Relaxed surfaces of O7Cs14Rb4 (P-3)

Miller indices refer to the conventional cell with roughly a = 10.8 Å, c = 11.7 Å. A slab's termination, or an adsorbate's site, needn't be the most stable one. Unless it was free, the lattice is the bulk crystal's, which may come from another functional.

A (0001) slab (14 Cs, 7 O and 4 Rb atoms), relaxed in r2SCAN+rVV10 with the first 7 atoms held:
25
Lattice="10.7518 0 0 -5.3759 9.3114 0 0 0 23.7905" pbc="T T F"
Cs 4.598 0.898 11.314
Cs 0.77 2.218 11.327
Cs 7.675 3.533 11.314
Cs 3.855 4.88 11.314
Cs 0 6.208 11.343
Cs -3.84 7.536 11.327
Cs 3.071 8.869 11.327
Cs 2.3 0.439 8.212
Cs 9.222 1.773 8.212
Cs 5.376 3.104 8.195
Cs 1.535 4.437 8.219
Cs -2.3 5.763 8.219
Cs 4.606 7.1 8.212
Cs 0.766 8.422 8.219
O 6.912 1.338 9.745
O 3.078 2.657 9.745
O 6.137 5.317 9.745
O 0 0 9.762
O -0.767 3.988 9.761
O 2.306 6.653 9.761
O -1.539 7.981 9.761
Rb 0 0 15.685
Rb 2.675 4.639 15.692
Rb -2.696 4.675 15.692
Rb 0.021 9.309 15.692

A (12-33) slab (56 Cs, 28 O and 16 Rb atoms), relaxed in r2SCAN+rVV10 with the first 48 atoms held:
100
Lattice="15.8665 0 0 3.643 28.2125 0 0 0 26.8184" pbc="T T F"
Cs 4.802 3.477 11.917
Cs 5.313 7.509 11.928
Cs 5.831 11.541 11.926
Cs 6.339 15.585 11.93
Cs 6.872 19.599 11.926
Cs 7.393 23.631 11.947
Cs 7.897 27.65 11.931
O 2.606 1.717 12.101
O 3.128 5.74 12.105
O 3.643 9.773 12.104
Rb 11.576 9.773 12.104
O 4.158 13.807 12.104
O 4.68 17.83 12.107
O 5.204 21.862 12.099
Rb 13.398 23.88 12.104
O 5.725 25.898 12.11
Cs 0.947 3.962 12.279
Cs 1.455 8.005 12.282
Cs 1.973 12.038 12.28
Cs 2.484 16.069 12.292
Cs 3.032 20.109 12.278
Cs 3.536 24.128 12.262
Cs 4.057 28.161 12.283
Rb 11.576 0.554 13.409
Rb 13.398 14.66 13.409
Cs 6.872 1.16 14.536
Cs 7.897 9.211 14.54
Cs 8.445 13.251 14.526
Cs 8.955 17.282 14.538
Cs 9.474 21.315 14.536
Cs 9.982 25.358 14.54
Cs 7.393 5.192 14.557
O 5.204 3.423 14.708
Rb 13.398 5.441 14.714
O 5.725 7.459 14.72
O 6.249 11.491 14.711
O 6.771 15.514 14.714
O 7.286 19.547 14.714
Rb 15.219 19.547 14.714
O 7.801 23.58 14.714
O 8.323 27.603 14.717
Cs 3.032 1.67 14.888
Cs 3.536 5.689 14.871
Cs 4.057 9.722 14.892
Cs 4.59 13.736 14.888
Cs 5.098 17.779 14.892
Cs 5.616 21.811 14.89
Cs 6.127 25.843 14.902
Rb 10.468 23.36 8.489
Cs 15.914 14.344 8.957
Cs 14.309 2.25 9.075
Cs 14.825 6.284 9.147
Cs 15.359 10.334 9.13
Cs 16.391 18.372 9.148
Cs 16.931 22.378 9.07
Cs 17.425 26.41 9.082
Cs 2.091 1.77 9.27
Cs 2.617 5.808 9.271
Cs 3.145 9.836 9.273
Cs 3.675 13.873 9.29
Cs 4.187 17.894 9.266
Cs 4.722 21.925 9.263
Cs 5.22 25.967 9.27
O 17.323 12.112 9.542
O 18.373 20.162 9.545
O 18.885 24.187 9.548
O 15.724 0.009 9.56
O 16.275 4.044 9.554
O 16.789 8.08 9.567
O 17.834 16.138 9.553
Rb 12.037 28.129 9.761
Rb 10.309 14.089 9.859
Rb 11.747 19.035 11.027
Rb 10.015 4.712 11.081
Rb 15.025 10.509 15.679
Rb 16.81 24.4 15.831
Rb 14.68 1.089 16.935
Rb 16.581 15.328 17.067
O 7.434 1.088 17.258
O 7.906 5.135 17.268
O 8.418 9.16 17.265
O 8.96 13.186 17.27
O 9.477 17.214 17.275
O 10.013 21.231 17.259
O 10.526 25.273 17.266
Cs 5.712 3.351 17.541
Cs 7.249 15.455 17.53
Cs 8.315 23.507 17.547
Cs 6.202 7.395 17.555
Cs 6.739 11.432 17.551
Cs 7.795 19.482 17.552
Cs 8.849 27.542 17.553
Cs 9.861 6.943 17.709
Cs 10.4 10.954 17.663
Cs 11.455 18.989 17.678
Cs 11.97 23.028 17.715
Cs 12.503 27.059 17.717
Cs 9.362 2.905 17.759
Cs 10.877 14.98 17.87
Rb 18.208 20.088 18.283

A (12-32) slab (56 Cs, 28 O and 16 Rb atoms), relaxed in r2SCAN+rVV10 with the first 48 atoms held:
100
Lattice="15.8665 0 0 1.2947 24.431 0 0 0 28.434" pbc="T T F"
Cs 0.42 2.632 12.511
Cs 14.202 6.104 12.492
Cs 12.116 9.594 12.513
Cs 10.055 13.08 12.512
Cs 7.954 16.572 12.513
Cs 5.871 20.063 12.51
Cs 3.778 23.547 12.52
O 3.122 1.857 12.713
O 1.044 5.351 12.705
Rb 7.933 7.098 12.71
O 14.823 8.844 12.716
O 12.744 12.339 12.708
O 10.668 15.824 12.712
O 8.581 19.313 12.71
Rb 16.514 19.313 12.71
O 6.493 22.802 12.709
Cs 5.812 1.115 12.909
Cs 3.75 4.601 12.908
Cs 1.665 8.091 12.928
Cs 15.447 11.564 12.909
Cs 13.383 15.08 12.9
Cs 11.291 18.564 12.91
Cs 9.207 22.055 12.908
Rb 6.112 11.926 14.217
Rb 14.692 24.141 14.217
Cs 3.017 1.797 15.526
Cs 0.933 5.288 15.524
Cs 14.707 8.772 15.534
Cs 12.643 12.288 15.525
Cs 10.559 15.761 15.506
Cs 8.473 19.251 15.526
Cs 6.412 22.737 15.525
O 5.731 1.05 15.725
O 3.643 4.539 15.724
Rb 11.576 4.539 15.724
O 1.555 8.028 15.722
O 15.346 11.513 15.726
O 13.267 15.008 15.718
Rb 4.29 16.754 15.724
O 11.18 18.501 15.729
O 9.102 21.995 15.721
Cs 8.445 0.305 15.914
Cs 6.353 3.789 15.924
Cs 4.269 7.28 15.921
Cs 2.169 10.772 15.922
Cs 15.974 14.257 15.921
Cs 13.888 17.748 15.942
Cs 11.804 21.22 15.923
Rb 6.538 5.232 8.674
Cs 3.547 21.058 8.845
Cs 13.937 3.553 8.939
Cs 11.826 7.029 8.925
Cs 0.131 0.079 8.961
Cs 9.723 10.531 8.952
Cs 7.655 14.037 8.952
Cs 5.555 17.529 8.974
O 0.472 2.641 9.728
O 14.242 6.113 9.729
O 12.121 9.582 9.736
O 10.062 13.097 9.73
O 7.966 16.599 9.73
O 5.901 20.084 9.718
O 3.828 23.588 9.731
Cs 1.131 5.405 9.839
Cs 14.879 8.884 9.839
Cs 12.8 12.361 9.831
Cs 10.727 15.863 9.841
Cs 8.64 19.349 9.836
Cs 3.207 1.897 9.85
Cs 6.586 22.856 9.86
Rb 4.594 9.826 10.061
Rb 13.098 22.081 10.256
Rb 9.868 2.414 11.482
Rb 2.711 14.468 11.586
Rb 9.633 9.28 16.934
Rb 2.242 21.581 16.853
Rb 7.642 13.971 18.23
Rb 14.988 1.869 18.315
Cs 5.655 1.005 18.578
Cs 3.581 4.506 18.598
Cs 1.506 7.982 18.59
Cs 15.274 11.481 18.592
Cs 13.208 14.964 18.598
Cs 11.096 18.449 18.593
Cs 9.024 21.953 18.598
O 8.412 0.288 18.7
O 6.319 3.774 18.715
O 4.253 7.262 18.696
O 2.155 10.736 18.708
O 15.964 14.256 18.7
O 13.853 17.732 18.709
O 11.761 21.21 18.709
Cs 12.118 23.789 19.427
Cs 6.673 6.322 19.462
Cs 4.577 9.821 19.47
Cs 2.476 13.29 19.515
Cs 16.273 16.821 19.472
Cs 14.139 20.287 19.534
Cs 8.686 2.81 19.602
Rb 12.886 6.434 19.778

A (01-11) slab (28 Cs, 14 O and 8 Rb atoms), relaxed in r2SCAN+rVV10 with the first 20 atoms held:
50
Lattice="10.7518 0 0 -5.3759 14.928 0 0 0 31.1116" pbc="T T F"
Cs 7.681 4.312 12.545
O -1.535 6.644 12.958
Cs 0 8.976 13.36
Cs 0.777 5.159 13.584
O 2.3 7.47 13.992
Cs 3.855 9.782 14.415
Cs 4.606 5.971 14.624
O 6.14 8.296 15.041
Cs -3.077 10.622 15.468
Rb 0 1.248 15.556
Rb 5.376 1.248 15.556
Cs -2.299 6.802 15.644
O -0.764 9.128 16.071
Cs 0.77 11.453 16.488
Cs 1.521 7.642 16.696
O 3.076 9.954 17.119
Cs 4.598 12.265 17.527
Cs 5.376 8.448 17.752
O -3.84 10.78 18.154
Cs -2.305 13.112 18.567
Cs 2.43 4.498 8.076
Cs 6.849 2.175 8.603
O 4.708 3.656 8.878
Cs 6.309 5.802 9.235
Rb 0.015 11.148 9.215
O 8.485 4.031 9.905
Cs -0.749 6.376 10.185
Cs -0.112 2.617 10.394
O 1.488 4.789 10.751
Cs 3.061 7.195 11.255
Cs 3.938 3.448 11.464
O 5.374 5.859 11.951
Rb -2.704 13.858 12.035
Cs 6.925 8.17 12.345
Rb 2.744 13.609 12.276
Rb 2.769 3.832 18.799
Cs -1.552 9.274 18.758
Rb 7.954 3.546 19.127
O -0.004 11.573 19.154
Cs 1.433 13.976 19.629
Cs 2.321 10.241 19.859
O 3.876 12.633 20.354
Cs -5.244 14.806 20.669
Cs 6.12 11.035 20.935
O -3.093 13.404 21.209
Rb 0.069 6.147 21.936
Cs -0.932 11.652 21.882
O 0.658 13.805 22.219
Cs 3.886 0.354 22.486
Cs 2.952 12.994 23.023

A (12-33) slab (112 Cs, 56 O and 32 Rb atoms), relaxed in r2SCAN+rVV10 with the first 96 atoms held:
200
Lattice="28.4467 0 0 -4.0638 31.4717 0 0 0 26.8184" pbc="T T F"
Cs 0.002 13.792 11.926
Cs 4.077 13.807 11.93
Cs 8.126 13.792 11.926
Cs 12.192 13.791 11.947
Cs 16.242 13.806 11.931
Cs 20.319 13.78 11.917
Cs 24.383 13.79 11.928
Cs -2.03 29.528 11.926
Cs 2.045 29.542 11.93
Cs 6.094 29.528 11.926
Cs 10.16 29.527 11.947
Cs 14.21 29.542 11.931
Cs 18.287 29.516 11.917
Cs 22.351 29.526 11.928
O 0 0 12.104
O 4.066 0.006 12.104
O 8.123 0.003 12.107
O 12.189 0 12.099
O 16.258 0 12.11
O 20.324 -0.003 12.101
Rb -1.016 7.868 12.104
Rb 13.207 7.868 12.104
O -2.032 15.736 12.104
O 2.034 15.742 12.104
O 6.091 15.739 12.107
O 10.157 15.735 12.099
O 14.226 15.736 12.11
O 18.292 15.733 12.101
O 22.349 15.73 12.105
Rb -3.048 23.604 12.104
Rb 11.175 23.604 12.104
O 20.317 31.466 12.105
Cs 2.032 1.946 12.28
Cs 10.173 1.93 12.278
Cs 14.223 1.945 12.262
Cs 18.289 1.944 12.283
Cs 22.338 1.929 12.279
Cs 26.413 1.944 12.282
Cs 6.096 1.956 12.292
Cs 0 17.682 12.28
Cs 4.064 17.692 12.292
Cs 8.141 17.666 12.278
Cs 12.191 17.68 12.262
Cs 16.257 17.68 12.283
Cs 20.306 17.665 12.279
Cs 24.381 17.68 12.282
Rb 4.064 6.687 13.409
Rb 18.287 6.687 13.409
Rb 2.032 22.423 13.409
Rb 16.255 22.423 13.409
Cs 2.032 11.418 14.526
Cs 6.096 11.429 14.538
Cs 10.161 11.431 14.536
Cs 14.236 11.445 14.54
Cs 18.286 11.431 14.536
Cs 26.402 11.445 14.54
Cs 0 27.154 14.526
Cs 4.064 27.165 14.538
Cs 8.129 27.166 14.536
Cs 12.204 27.181 14.54
Cs 16.254 27.167 14.536
Cs 24.37 27.181 14.54
Cs 22.351 11.43 14.557
Cs 20.319 27.166 14.557
Rb 9.144 5.507 14.714
Rb 23.367 5.507 14.714
O 0.005 13.372 14.711
O 4.062 13.369 14.714
O 8.128 13.375 14.714
O 12.193 13.381 14.714
O 16.251 13.377 14.717
O 20.316 13.374 14.708
O 24.386 13.375 14.72
Rb 7.112 21.242 14.714
Rb 21.335 21.242 14.714
O -2.027 29.107 14.711
O 2.03 29.104 14.714
O 6.096 29.11 14.714
O 10.162 29.116 14.714
O 14.219 29.113 14.717
O 18.284 29.11 14.708
O 22.354 29.111 14.72
Cs 2.019 15.304 14.888
Cs 6.094 15.318 14.892
Cs 10.16 15.32 14.89
Cs 14.223 15.331 14.902
Cs 18.3 15.304 14.888
Cs 22.351 15.319 14.871
Cs 26.416 15.318 14.892
Cs -0.013 31.04 14.888
Cs 16.268 31.04 14.888
Cs 4.062 31.054 14.892
Cs 8.128 31.056 14.89
Cs 12.191 31.066 14.902
Cs 20.319 31.055 14.871
Cs 24.385 31.054 14.892
Rb 10.128 26.424 8.544
Rb 24.339 26.464 8.581
Cs 2.04 19.893 8.946
Cs 4.071 4.14 8.962
Cs 12.174 4.147 9.062
Cs 0.023 4.177 9.105
Cs 8.129 4.174 9.136
Cs 16.237 4.179 9.06
Cs 20.326 4.191 9.086
Cs 24.393 4.175 9.101
Cs 10.139 19.928 9.121
Cs 14.206 19.942 9.079
Cs 18.292 19.951 9.091
Cs -2.009 19.949 9.161
Cs 6.094 19.947 9.174
Cs 22.359 19.959 9.156
Cs 0 0.493 9.271
Cs 4.067 0.479 9.287
Cs 8.122 0.485 9.268
Cs 12.19 0.466 9.265
Cs 16.265 0.498 9.274
Cs 20.315 0.508 9.268
Cs 24.386 0.493 9.272
Cs 2.037 16.237 9.292
Cs 10.159 16.237 9.262
Cs -2.033 16.255 9.269
Cs 6.09 16.25 9.266
Cs 14.231 16.258 9.275
Cs 18.283 16.268 9.268
Cs 22.352 16.265 9.27
O 10.161 2.439 9.541
O 14.215 2.448 9.54
O 2.036 2.457 9.538
O 22.353 2.463 9.549
O 0.007 18.215 9.547
O 6.098 2.467 9.552
O 18.285 2.497 9.558
O 26.426 2.468 9.552
O 4.065 18.223 9.552
O 8.125 18.208 9.557
O 12.185 18.21 9.556
O 20.319 18.227 9.558
O 24.391 18.236 9.574
O 16.252 18.251 9.561
Rb 0.913 25.484 9.772
Rb 15.16 25.49 9.785
Rb 3.137 9.69 9.865
Rb 17.397 9.705 9.89
Rb 20.242 24.592 10.933
Rb 6.016 24.65 10.971
Rb 22.322 8.724 11.144
Rb 8.081 8.808 11.218
Rb -1.985 20.303 15.601
Rb 12.221 20.386 15.674
Rb 0.08 4.46 15.848
Rb 14.3 4.519 15.885
Rb 17.146 19.405 16.929
Rb 5.183 3.626 17.047
Rb 19.382 3.621 17.033
Rb 2.959 19.42 16.953
O 10.152 10.875 17.244
O 2.031 10.887 17.267
O 6.088 10.896 17.271
O 14.223 10.883 17.261
O 18.29 10.859 17.257
O 22.357 10.901 17.262
O 26.417 10.902 17.261
O -0.002 26.644 17.266
O 8.116 26.642 17.267
O 12.189 26.647 17.27
O 16.257 26.613 17.26
O 4.06 26.653 17.281
O 20.327 26.662 17.278
O 24.381 26.671 17.278
Cs 12.19 12.845 17.548
Cs 4.058 12.873 17.527
Cs 8.129 12.856 17.549
Cs 20.312 12.852 17.544
Cs -2.026 28.626 17.55
Cs 2.029 28.631 17.531
Cs 6.095 28.617 17.547
Cs 10.157 28.618 17.546
Cs 18.277 28.612 17.545
Cs 0.002 9.163 17.644
Cs 16.259 12.843 17.55
Cs 0.006 12.86 17.553
Cs 24.383 12.873 17.556
Cs 14.228 28.602 17.551
Cs 22.352 28.644 17.553
Cs 8.105 9.161 17.658
Cs 12.184 9.151 17.663
Cs 16.251 9.159 17.728
Cs 20.337 9.168 17.739
Cs 24.404 9.182 17.698
Cs -2.033 24.937 17.683
Cs 6.073 24.934 17.713
Cs 10.149 24.935 17.718
Cs 14.217 24.92 17.732
Cs 18.306 24.931 17.759
Cs 22.369 24.964 17.757
Cs 4.055 9.217 17.872
Cs 2.025 24.971 17.856
Rb 10.204 2.646 18.237
Rb 24.415 2.686 18.274
